Relaxed crystal structures

CuAlS2 (F-43m), relaxed in r2SCAN:
{"group": "F-43m", "cell": {"a": 10.572}, "sites": [["Cu", "16e", 0.1199, 0.1199, 0.1199], ["Al", "16e", 0.6341, 0.6341, 0.6341], ["S", "4a", 0, 0, 0], ["S", "4b", 0.5, 0.5, 0.5], ["S", "24g", 0.0022, 0.25, 0.25]]}

LaCuS2 (Pa-3), relaxed in r2SCAN:
{"group": "Pa-3", "cell": {"a": 7.195}, "sites": [["La", "4a", 0, 0, 0], ["Cu", "4b", 0.5, 0.5, 0.5], ["S", "8c", 0.3287, 0.3287, 0.3287]]}

LaCuO2 (Pa-3), relaxed in r2SCAN:
{"group": "Pa-3", "cell": {"a": 6.195}, "sites": [["La", "4a", 0, 0, 0], ["Cu", "4b", 0.5, 0.5, 0.5], ["O", "8c", 0.3322, 0.3322, 0.3322]]}
